Relaxed structures: In0.8125Ga0.1875As/In0.1875Al0.8125As0.75Sb0.25 on InP(001)

Each layer is strained to the substrate's lattice, and an alloy is one quasirandom cell.

A superlattice of the two layers (Al19As42Ga5In24Sb6), relaxed in r2SCAN:
96
Lattice="8.3226 0 0 0 8.3226 0 0 0 35.9058" pbc="T T T"
In 8.289 8.236 0.75
In 0.002 4.225 0.751
Ga 4.157 4.31 0.833
In 4.189 8.145 0.799
As 2.158 4.223 2.232
As 6.165 4.306 2.282
As 2.074 8.281 2.303
As 6.24 8.177 2.409
In 2.126 2.114 3.779
In 6.203 2.116 3.771
In 2.089 6.224 3.889
Ga 6.223 6.198 3.866
As 0.002 2.083 5.297
As 8.215 6.227 5.302
As 4.167 2.176 5.416
As 4.257 6.15 5.374
Ga 4.182 4.171 6.856
In 8.31 4.153 6.874
In 4.179 8.315 6.869
In 8.301 8.32 6.879
As 2.189 4.17 8.313
As 6.139 4.155 8.339
As 2.093 0 8.436
As 6.226 0.008 8.465
In 2.13 2.127 9.973
In 6.2 2.123 9.977
In 2.126 6.205 9.964
In 6.199 6.203 9.966
As 8.315 2.099 11.492
As 8.322 6.227 11.474
As 4.179 2.182 11.629
As 4.165 6.151 11.612
In 8.299 8.315 13.048
Ga 4.189 4.175 13.077
In 8.289 4.173 13.069
In 4.175 8.321 13.089
As 2.176 4.149 14.471
As 2.066 0.029 14.606
As 6.143 4.239 14.604
As 6.246 8.246 14.686
In 2.096 2.142 16.136
In 2.106 6.201 16.063
Ga 6.212 6.225 16.086
In 6.223 2.101 16.161
As 8.235 6.201 17.512
As 4.245 6.229 17.59
As 0.011 2.125 17.727
As 4.145 2.109 17.768
Al 0.062 8.254 18.894
Al 8.296 4.241 19.021
Al 4.089 8.279 18.974
Al 4.185 4.223 19.064
As 2.049 8.168 20.343
As 2.06 4.309 20.357
As 6.261 4.287 20.446
Sb 6.267 8.233 20.444
In 2.009 2.076 21.752
Al 2.065 6.234 21.898
In 6.35 2.182 21.993
Al 6.254 6.157 22.039
As 0.042 6.223 23.372
As 4.118 6.222 23.351
Sb 4.093 2.086 23.541
As 0.105 2.09 23.554
Al 0.106 4.203 24.835
Al 0.091 8.274 24.817
Al 4.052 4.311 24.912
Al 4.067 8.161 24.892
As 2.056 4.294 26.309
As 2.059 8.193 26.301
Sb 6.259 4.178 26.378
Sb 6.258 8.303 26.374
In 2.08 2.093 27.758
Al 2.059 6.234 27.792
Al 6.241 2.077 27.982
Al 6.259 6.245 27.983
As 0.06 6.236 29.25
As 4.101 6.229 29.228
As 4.189 2.095 29.361
As 8.292 2.088 29.372
Al 0.105 8.272 30.649
Al 4.048 8.282 30.624
Al 0.021 4.217 30.683
Al 4.14 4.207 30.69
As 6.251 4.3 32.018
As 2.072 4.254 32.067
As 2.087 8.207 32.106
Sb 6.226 8.204 32.086
In 2.039 2.085 33.56
In 6.318 2.198 33.564
Al 2.091 6.203 33.587
Al 6.223 6.118 33.672
As 4.141 6.109 35.042
As 0.013 6.217 34.954
As 0.005 2.077 35.186
Sb 4.188 2.172 35.279
